Relaxed structures from a DFT study of randomly placed O atoms on C sites in TaC (Fm-3m); 12.0 per 100 lattice sites, or 24% of the C sites

They can include metastable forms, forms that only their symmetry keeps from distorting, and reference structures, such as a clean host or a free molecule. Many lattices were held, and may come from another functional. Learned potentials proposed many of the starting structures, and made any amorphous part.

A periodic cell (79 C, 25 O and 104 Ta atoms), relaxed in PBEsol with the lattice free:
208
Lattice="6.6909 -8.8863 6.7166 -11.1361 -6.6683 -0.0199 4.4429 -6.6824 -11.2" pbc="T T T"
O -0.136 -11.177 -9.064
C -4.487 -15.563 -9.001
C -4.474 -11.136 -8.987
Ta -2.399 -11.046 -8.998
C -2.205 -8.907 -9.016
C 2.207 -8.922 -9.008
Ta 4.478 -8.877 -8.989
C 4.423 -6.692 -8.985
O -2.172 -13.417 -8.859
Ta 2.296 -11.13 -8.936
Ta 0 -8.748 -8.851
Ta 2.243 -6.803 -8.868
Ta -4.541 -13.358 -8.837
Ta 0.151 -13.276 -8.72
Ta 4.443 -6.649 -6.855
Ta -2.227 -17.886 -6.811
C -0.014 -17.761 -6.815
O -2.177 -15.454 -6.82
C -6.705 -11.095 -6.788
C -2.21 -11.069 -6.766
C 6.667 -11.128 -6.753
Ta -2.259 -8.892 -6.848
C -0.013 -8.882 -6.778
Ta 2.233 -8.879 -6.848
Ta -4.602 -15.555 -6.74
Ta 0.155 -15.554 -6.707
C 2.26 -15.558 -6.733
C -4.439 -13.359 -6.719
Ta 6.668 -13.376 -6.703
C -0.018 -13.338 -6.667
Ta 2.227 -13.338 -6.709
C 4.449 -13.35 -6.719
Ta -4.451 -11.116 -6.715
C 2.207 -11.094 -6.709
Ta 4.411 -11.113 -6.697
C -4.46 -8.887 -6.712
C 4.412 -8.875 -6.681
Ta 0.006 -6.636 -6.743
C 2.237 -6.648 -6.695
Ta -2.228 -13.182 -6.618
Ta 0.008 -11.108 -6.588
Ta 2.212 -4.489 -6.589
Ta -0.024 -17.826 -4.711
C -2.246 -17.716 -4.687
Ta 6.697 -11.138 -4.661
Ta -6.702 -11.048 -4.658
Ta 0.029 -8.879 -4.674
Ta 0.108 -4.577 -4.662
Ta -2.387 -15.579 -4.593
Ta -0.027 -13.23 -4.61
Ta 8.945 -13.167 -4.574
Ta -0.044 -22.174 -4.462
C 0.002 -19.966 -4.479
Ta 2.21 -19.871 -4.514
O 6.66 -17.995 -4.476
Ta 4.334 -17.864 -4.516
C 2.163 -17.726 -4.495
C -4.456 -15.59 -4.476
C 4.483 -15.584 -4.496
O 0.01 -15.464 -4.503
Ta 2.375 -15.548 -4.483
Ta 6.561 -15.423 -4.518
C -2.207 -13.398 -4.459
C 2.205 -13.369 -4.452
Ta -4.366 -13.345 -4.529
Ta 4.474 -13.315 -4.491
C 6.725 -13.318 -4.46
Ta 2.175 -11.261 -4.476
Ta -2.251 -11.244 -4.519
C -4.482 -11.124 -4.486
C -0.028 -11.058 -4.466
C 4.423 -11.102 -4.5
Ta 4.613 -8.983 -4.453
Ta -4.622 -8.908 -4.466
O -2.131 -8.829 -4.466
C -4.437 -6.708 -4.506
C -0.021 -6.716 -4.488
O 4.388 -6.661 -4.471
Ta -2.173 -6.622 -4.476
Ta 2.085 -6.586 -4.49
O 8.911 -15.478 -4.449
Ta -8.829 -8.934 -4.39
C -6.718 -8.919 -4.4
O 2.193 -8.844 -4.43
C 2.259 -4.452 -4.448
Ta -1.984 -17.641 -2.585
O 0 -8.915 -2.46
O -0.057 -4.436 -2.499
O -2.241 -15.504 -2.411
Ta 4.307 -11.096 -2.406
Ta -4.421 -6.66 -2.392
Ta 0.151 -20.134 -2.263
Ta 2.307 -17.773 -2.282
C 2.194 -15.553 -2.253
C 6.709 -15.526 -2.287
O -0.039 -13.494 -2.34
C -4.504 -13.35 -2.298
C 4.475 -13.319 -2.25
Ta -2.325 -13.203 -2.266
O 8.951 -13.123 -2.254
O -6.746 -11.251 -2.327
Ta -0.035 -11.18 -2.262
Ta -4.31 -11.134 -2.286
C 2.183 -11.099 -2.293
C -2.206 -11.033 -2.277
C -8.951 -8.922 -2.259
C -4.479 -8.912 -2.26
C -6.695 -6.675 -2.278
C -2.208 -6.686 -2.276
C 2.224 -6.724 -2.283
Ta 2.162 -4.509 -2.268
Ta 4.451 -15.57 -2.226
Ta -4.601 -15.506 -2.216
Ta 6.583 -13.417 -2.239
Ta 2.358 -13.329 -2.198
C 4.431 -8.946 -2.215
Ta -6.72 -8.782 -2.175
Ta -0.001 -6.612 -2.242
O 0.081 -17.916 -2.062
Ta 0.037 -15.745 -2.145
O 7.059 -11.049 -2.148
Ta 2.337 -8.895 -2.065
Ta -2.327 -8.848 -2.071
Ta 4.431 -6.802 -2.128
Ta -2.355 -4.506 -2.095
Ta -0.015 -2.044 -2.067
O -2.113 -17.716 -0.511
Ta 2.067 -11.132 -0.173
Ta -4.497 -4.613 -0.161
C -0.047 -15.57 -0.06
Ta -4.425 -13.36 -0.082
Ta 4.45 -13.432 -0.102
C 6.683 -13.282 -0.083
Ta -8.916 -9.074 -0.056
Ta -4.509 -9.019 -0.148
Ta -6.71 -6.665 -0.134
Ta -2.067 -6.67 -0.072
C -4.446 -15.586 -0.029
C 4.457 -15.568 0
Ta 2.234 -15.535 -0.018
C -2.194 -13.407 -0.049
C 2.265 -13.303 0.034
C -4.465 -11.134 -0.038
Ta -2.198 -11.126 -0.022
C -0.011 -11.125 -0.007
C -6.709 -8.879 -0.029
C -2.279 -8.878 0.042
Ta 4.473 -8.843 0.027
C 0.002 -6.702 -0.005
Ta 2.183 -6.685 -0.031
C 4.438 -6.678 -0.002
O -8.942 -6.609 -0.032
C -6.695 -4.496 0.008
C 2.219 -4.496 -0.02
Ta -2.119 -2.375 -0.003
C 0.029 -2.209 0.028
Ta 0.092 -17.783 0.104
Ta 0.039 -13.328 0.074
Ta -6.69 -11.102 0.091
Ta 6.877 -11.1 0.081
Ta 0.013 -8.925 0.149
C 2.243 -8.934 0.058
C -2.27 -4.488 0.052
Ta -0.005 -4.484 0.12
Ta -2.275 -15.585 0.191
O 4.625 -11.192 0.355
O -4.7 -6.717 0.436
Ta -6.84 -8.957 2.043
C -2.238 -15.565 2.236
Ta 0.008 -15.59 2.181
Ta -4.479 -15.428 2.195
Ta 2.141 -13.466 2.221
C -4.438 -13.336 2.212
Ta -2.187 -13.319 2.215
C 0.026 -13.345 2.231
O 4.572 -13.228 2.227
Ta -4.41 -11.258 2.211
C -6.66 -11.1 2.205
C -2.24 -11.102 2.225
Ta -0.145 -11.123 2.244
Ta -2.154 -8.864 2.211
C 4.464 -8.872 2.231
Ta 2.258 -8.795 2.234
C -2.22 -6.662 2.223
C 2.21 -6.673 2.241
Ta 4.428 -6.686 2.228
O 6.568 -11.318 2.307
O 2.373 -11.181 2.28
C 0.008 -8.912 2.251
Ta -0.033 -6.676 2.257
Ta 2.221 -4.456 2.25
C -0.007 -4.448 2.257
O -4.684 -8.662 2.374
Ta 4.47 -10.983 2.493
Ta -2.251 -15.566 4.309
C 2.224 -13.322 4.405
Ta 4.449 -8.927 4.383
C -4.459 -15.522 4.488
Ta -4.427 -13.359 4.496
C -2.205 -13.35 4.464
Ta 0.021 -13.339 4.491
Ta -2.218 -11.099 4.472
C 0.041 -11.128 4.466
Ta 2.3 -11.104 4.527
Ta -0.001 -8.916 4.452
C 2.24 -8.902 4.482
C 4.464 -6.672 4.468
C 4.508 -11.176 4.591

A periodic cell (79 C, 25 O and 104 Ta atoms), relaxed in PBEsol with the lattice free:
208
Lattice="-11.1724 0.0216 -6.6621 -4.5149 8.9018 8.9307 4.4858 8.8959 -8.9395" pbc="T T T"
C -6.632 8.907 -13.403
Ta -4.517 8.817 -13.22
O -3.343 10 -12.069
C -0.02 8.904 -11.16
Ta -4.463 6.61 -11.127
C -6.705 6.653 -11.109
C -8.862 8.915 -11.123
Ta -6.683 8.903 -11.135
Ta -8.919 11.021 -11.133
C -6.672 11.151 -11.124
Ta -2.173 8.783 -10.983
Ta -4.548 11.144 -10.905
Ta -9.02 4.462 -8.978
Ta -2.194 6.702 -9.008
Ta 0.056 8.968 -9.022
O -6.592 4.359 -8.891
C -8.882 6.671 -8.913
C -4.45 6.69 -8.883
Ta -6.688 6.784 -8.95
Ta -8.808 8.906 -8.872
C -6.693 8.902 -8.896
C 2.265 8.888 -8.925
C -8.934 11.146 -8.898
Ta -6.768 11.138 -8.882
C -6.762 13.371 -8.94
Ta -4.465 8.863 -8.824
C -2.211 8.919 -8.843
C -4.517 11.147 -8.847
Ta -8.968 13.39 -8.775
Ta -2.291 11.051 -8.703
Ta -8.903 2.37 -6.865
C -11.118 2.241 -6.688
Ta -2.377 4.337 -6.697
C -8.902 4.445 -6.714
C -4.489 4.427 -6.687
Ta -8.945 6.64 -6.692
C -6.703 6.64 -6.711
Ta -4.564 6.66 -6.655
C 2.294 6.685 -6.703
C -8.958 8.893 -6.698
Ta -6.711 8.92 -6.655
Ta 2.44 8.874 -6.703
Ta -2.394 9.152 -6.694
C -6.762 11.129 -6.667
Ta -4.594 11.113 -6.665
C 2.392 11.068 -6.688
O -1.753 11.291 -6.713
C -8.989 13.356 -6.672
Ta -6.7 13.353 -6.66
Ta -8.867 15.496 -6.71
O -11.107 15.679 -6.709
C -6.72 2.191 -6.648
Ta -6.66 4.398 -6.554
Ta 0.127 6.678 -6.608
O -2.165 7.013 -6.606
C -4.505 8.89 -6.65
Ta -9.024 11.112 -6.633
Ta 0.315 11.18 -6.621
C -4.554 13.379 -6.635
Ta -2.51 13.378 -6.577
C -6.729 15.596 -6.644
O -0.185 8.932 -6.516
O -9.003 2.257 -4.754
Ta -11.027 6.566 -4.642
Ta -6.699 6.649 -4.57
Ta -8.848 8.836 -4.604
Ta -2.304 11.18 -4.642
Ta -6.65 2.221 -4.526
C -11.137 4.445 -4.468
C -6.71 4.4 -4.457
C -2.217 4.45 -4.478
Ta -2.27 6.539 -4.539
Ta 2.217 6.685 -4.481
C -0.034 11.09 -4.459
Ta -11.221 11.202 -4.452
C -11.222 13.366 -4.472
Ta -9.004 13.37 -4.465
C -9.014 15.58 -4.461
Ta -11.224 2.27 -4.427
C -4.476 2.251 -4.43
Ta -4.454 4.448 -4.417
Ta 0.021 4.539 -4.396
Ta -8.953 4.556 -4.43
C -8.892 6.687 -4.396
C -4.457 6.697 -4.435
C -0.061 6.74 -4.429
O -11.143 8.767 -4.377
C -6.765 8.884 -4.425
Ta -4.679 8.917 -4.426
O -2.176 8.887 -4.42
Ta 0.164 8.909 -4.382
C -9.015 11.087 -4.441
C -4.525 11.093 -4.419
Ta -6.783 11.157 -4.442
Ta -4.496 13.198 -4.386
C -2.286 13.329 -4.421
C -6.746 13.359 -4.423
Ta -6.898 15.475 -4.422
O -4.542 15.623 -4.43
Ta -0.168 13.269 -4.328
Ta -11.181 15.583 -4.275
O -2.284 10.976 -2.463
Ta -6.724 4.438 -2.375
O -13.232 4.617 -2.439
O -11.224 6.729 -2.401
Ta 0.039 2.214 -2.28
C 0.012 4.476 -2.262
Ta 0.186 6.642 -2.264
O -2.324 6.843 -2.264
O -0.43 8.936 -2.257
Ta 0.158 11.193 -2.301
Ta -9.018 11.27 -2.341
Ta -11.254 13.316 -2.298
Ta -0.001 15.571 -2.335
Ta -4.38 2.237 -2.229
C -2.21 2.22 -2.231
C -8.86 4.329 -2.175
Ta -11.015 4.393 -2.248
Ta -2.221 4.35 -2.234
C -4.478 4.462 -2.212
Ta -9.052 6.467 -2.167
Ta -4.493 6.678 -2.2
O -9.067 8.758 -2.225
C -4.611 8.906 -2.216
Ta -6.688 9.026 -2.205
C -6.812 11.14 -2.19
Ta -4.632 11.117 -2.21
C -11.212 11.152 -2.183
C -4.493 13.344 -2.238
C -0.045 13.339 -2.204
C -9.001 13.353 -2.195
Ta -6.75 13.372 -2.164
Ta -2.266 13.52 -2.203
C -6.714 15.573 -2.235
C -2.255 15.594 -2.215
O -6.829 6.583 -2.125
Ta -11.29 9.064 -2.113
Ta -4.495 15.578 -2.1
Ta -2.529 8.938 -2.037
O -6.52 2.499 -1.754
Ta -4.308 4.43 -0.11
C -2.191 4.475 -0.065
C -0.026 6.694 -0.104
Ta -13.442 8.894 -0.123
C -13.471 11.136 -0.057
C -0.101 11.088 -0.064
Ta -4.532 13.371 -0.123
Ta -0.094 0.125 -0.026
Ta -2.207 2.228 0.015
Ta -0.018 4.442 -0.049
C -4.521 6.617 0.035
C -8.971 6.658 -0.011
Ta -2.265 6.715 0.047
C -11.202 8.891 -0.045
C -6.802 8.933 -0.003
Ta -4.571 8.86 0
C -2.319 8.923 0.038
Ta -0.066 8.93 -0.012
Ta -6.61 11.106 0.032
C -4.509 11.147 0.034
O -9.08 11.174 -0.036
Ta -0.092 13.178 -0.03
C -2.303 13.36 0.012
Ta -8.825 13.496 0.043
Ta -2.44 15.562 0.037
C -4.477 2.261 0.073
Ta -9.128 4.479 0.052
O -6.561 4.463 0.131
C -13.452 6.701 0.054
Ta -11.237 6.698 0.137
Ta -6.736 6.805 0.127
Ta -8.992 8.793 0.097
Ta -11.354 11.025 0.062
Ta -2.331 11.142 0.144
C -6.709 13.355 0.057
C -4.537 15.614 0.108
Ta -2.1 4.316 2.066
Ta -9.008 6.703 2.133
Ta -11.109 8.91 2.078
Ta -4.619 6.823 2.213
Ta -6.811 8.909 2.243
C -4.549 8.895 2.25
Ta -2.359 8.974 2.192
C -6.772 11.141 2.234
C -2.3 11.132 2.235
O -4.564 13.405 2.221
Ta -2.19 13.397 2.233
O -4.299 4.426 2.315
C -6.761 6.648 2.275
O -2.077 6.576 2.271
C -8.995 8.904 2.278
Ta -4.516 10.968 2.255
Ta -9.039 11.116 2.359
O -13.494 8.847 2.51
O -11.098 8.73 4.258
C -4.499 6.615 4.412
C -2.265 8.849 4.408
Ta -2.285 11.131 4.445
C -4.525 11.157 4.436
C -2.295 13.356 4.427
Ta -6.607 6.647 4.469
C -6.766 8.902 4.488
Ta -4.526 8.889 4.501
Ta -8.892 9.025 4.498
Ta -6.75 11.197 4.458
Ta -2.437 6.694 4.591
Ta -6.758 8.862 6.718
C -4.507 8.893 6.728

A periodic cell (79 C, 25 O and 104 Ta atoms), relaxed in PBEsol with the lattice free:
208
Lattice="-0.0191 -8.9247 8.9323 -4.4638 8.9016 8.9188 -13.3731 -2.2364 -2.2095" pbc="T T T"
C -8.912 -2.285 0.034
C -13.382 -2.22 0.034
Ta -11.193 -2.212 0.009
Ta -8.95 -0.16 0
Ta -4.513 -0.052 -0.039
C -2.243 0.01 0.014
Ta -13.412 0.018 0.183
Ta -6.843 0.162 1.98
O -4.623 -0.079 2.139
C -8.887 -4.442 2.237
Ta -11.125 -4.345 2.244
O -6.645 -2.264 2.154
Ta -9.022 -2.246 2.23
C -2.211 -2.22 2.244
Ta -11.116 -0.036 2.237
C -8.933 -0.004 2.228
Ta -2.092 0.023 2.208
C -2.254 2.185 2.199
C -13.361 -4.49 2.267
Ta -13.364 -2.266 2.301
Ta -4.339 -2.341 2.269
C -11.161 -2.226 2.255
C -13.407 0.004 2.278
O -15.604 2.231 2.287
Ta -8.945 2.241 2.399
O -6.554 -0.2 3.98
C -8.954 -6.642 4.424
C -11.16 -4.48 4.444
Ta -9.039 -4.483 4.45
C -8.857 -2.254 4.443
C -4.487 -2.242 4.434
Ta -6.649 1.968 4.385
Ta -2.285 2.075 4.416
C -4.485 2.212 4.433
C -13.401 -6.707 4.515
Ta -13.353 -4.498 4.496
Ta -4.306 -4.456 4.5
Ta -0.109 -4.451 4.488
O -6.612 -4.446 4.455
C -2.199 -4.435 4.476
C -13.354 -2.231 4.472
Ta -11.094 -2.24 4.491
Ta -2.248 -2.213 4.492
C -15.615 0.006 4.498
Ta -13.42 0.039 4.476
C -11.117 -0.011 4.483
Ta -8.934 -0.031 4.525
C -2.272 -0.03 4.457
Ta -15.69 2.227 4.454
C -13.396 2.202 4.484
Ta -11.118 2.196 4.478
C -8.876 2.231 4.484
Ta -13.413 4.257 4.488
C -11.192 4.444 4.481
C -15.603 4.475 4.514
Ta -4.44 4.452 4.504
Ta -11.213 -6.7 4.633
Ta -6.679 -2.154 4.636
O -6.658 4.267 4.564
Ta -4.469 -0.004 4.671
Ta -11.153 4.475 6.548
Ta -8.93 -6.662 6.565
Ta -11.15 -4.457 6.601
Ta -2.219 -4.494 6.641
Ta -13.336 -2.266 6.551
Ta -4.454 -2.263 6.59
Ta -9.008 2.247 6.565
Ta -4.339 2.206 6.554
O -13.503 -8.877 6.712
Ta -11.042 -8.943 6.691
C -8.949 -8.922 6.679
C -11.158 -6.698 6.747
C -6.706 -6.685 6.68
C -2.252 -6.722 6.733
Ta -13.294 -6.569 6.729
Ta -4.479 -6.539 6.686
C -8.929 -4.467 6.711
C -4.466 -4.426 6.73
C -15.549 -2.25 6.744
Ta -8.929 -2.261 6.671
C -2.22 -2.244 6.718
C -13.353 -0.01 6.69
Ta -11.128 -0.029 6.712
C -8.891 0.019 6.709
Ta -2.247 -0.02 6.714
O -15.611 2.112 6.668
C -11.106 2.242 6.747
C -13.368 4.442 6.702
C -8.911 4.405 6.729
C -4.513 4.398 6.731
Ta -15.584 4.575 6.67
Ta -8.942 6.544 6.747
Ta -4.48 6.643 6.659
Ta -6.856 -8.905 6.767
C -13.316 -4.437 6.76
C -11.145 -2.247 6.752
C -6.679 -2.248 6.78
Ta -15.474 -0.161 6.764
Ta -6.657 -0.111 6.796
C -4.455 -0.011 6.77
Ta -13.211 2.233 6.76
O -6.691 2.288 6.815
Ta -6.691 4.584 6.795
Ta -13.37 6.631 6.837
Ta -6.71 -4.439 6.856
C -6.768 -8.896 8.835
Ta -2.066 -2.078 8.835
Ta -8.915 -0.111 8.801
Ta -13.403 0.103 8.813
O -4.496 2.266 8.813
Ta -11.142 6.766 8.765
C -11.207 -8.924 8.923
C -13.469 -6.756 8.921
Ta -11.323 -6.824 8.899
C -4.509 -6.758 8.937
Ta -2.426 -6.81 8.934
Ta -6.575 -6.722 8.885
O -9.072 -6.611 8.907
Ta -8.848 -4.372 8.937
C -8.92 -2.234 8.939
C -6.685 -0.001 8.924
Ta -4.44 0.056 8.913
Ta -15.594 2.126 8.891
O -8.858 2.22 8.934
C -15.631 4.397 8.926
Ta -13.545 4.434 8.934
Ta -8.776 4.568 8.934
Ta -4.59 4.609 8.921
Ta -6.731 6.698 8.901
C -4.471 6.678 8.923
Ta -4.463 8.753 8.942
Ta -13.48 -4.625 8.972
Ta -4.56 -4.581 8.962
C -6.713 -4.469 8.951
O -11.218 -4.432 8.977
O -13.313 -2.208 9.006
Ta -6.832 -2.216 8.975
O -4.302 -2.213 8.969
Ta -15.711 -2.127 8.954
Ta -11.031 -2.092 8.987
C -15.616 -0.028 8.978
C -11.151 -0.005 8.966
Ta -11.264 2.081 8.984
C -13.395 2.234 8.976
Ta -17.813 4.404 8.967
C -6.671 4.437 8.95
C -8.953 6.684 8.976
O -2.299 -4.312 9.079
Ta -6.666 2.179 9.125
O -11.024 4.46 9.055
O -2.288 -2.344 10.985
Ta -13.239 -6.678 11.133
C -11.141 -6.701 11.141
C -6.737 -6.682 11.144
Ta -6.711 -4.482 11.051
Ta -13.378 -2.443 11.123
C -4.411 -0.076 11.14
Ta -6.507 -0.038 11.059
O -8.803 0.197 11.076
O -15.57 2.18 11.07
C -4.425 4.4 11.143
Ta -4.505 -6.571 11.203
C -13.408 -4.528 11.188
C -8.95 -4.494 11.168
C -4.474 -4.445 11.188
Ta -8.942 -2.378 11.209
C -15.567 -2.25 11.19
C -11.202 -2.248 11.171
C -6.749 -2.236 11.199
Ta -15.686 -0.123 11.199
O -13.255 -0.094 11.185
Ta -11.003 -0.01 11.165
C -11.092 2.173 11.162
C -6.711 2.166 11.239
Ta -13.234 2.337 11.189
Ta -11.159 4.298 11.19
Ta -6.666 4.425 11.164
C -8.937 4.467 11.185
Ta -2.259 -4.618 11.264
Ta -11.182 -4.459 11.325
Ta -4.633 -2.295 11.337
Ta -4.49 2.183 11.31
Ta -8.916 2.355 11.34
Ta -15.622 -4.371 11.36
O -13.377 -2.056 13.244
Ta -9.143 -0.039 13.238
O -11.41 -0.076 13.336
O -6.992 -0.108 13.308
Ta -9.034 -4.45 13.413
Ta -11.039 -2.322 13.402
Ta -6.765 -2.293 13.423
C -4.491 -2.26 13.42
Ta -15.777 -2.221 13.434
C -8.931 -2.232 13.444
C -15.689 -0.01 13.397
Ta -4.327 -0.046 13.373
Ta -13.582 0.147 13.424
Ta -11.141 2.14 13.397
C -8.925 2.198 13.438
C -4.467 2.198 13.394
Ta -6.698 2.312 13.404
O -8.944 -0.032 15.508
Ta -4.486 2.232 15.494
C -15.631 -2.231 15.627
C -11.18 -2.212 15.561
C -6.735 -2.192 15.624
C -4.501 -0.009 15.646
Ta -6.59 -0.017 15.74
